Relaxed crystal structures

Na5Ti3O8 (F222), relaxed in r2SCAN+U:
{"group": "F222", "cell": {"a": 6.318, "b": 12.25, "c": 8.91}, "sites": [["Ti", "4a", 0, 0, 0], ["Ti", "8i", 0.25, 0.1304, 0.25], ["Na", "4b", 0, 0, 0.5], ["Na", "8f", 0, 0.2581, 0], ["Na", "8i", 0.25, 0.6316, 0.25], ["O", "8g", 0, 0, 0.226], ["O", "8j", 0.0372, 0.25, 0.25], ["O", "16k", 0.2239, 0.1118, 0.0317]]}
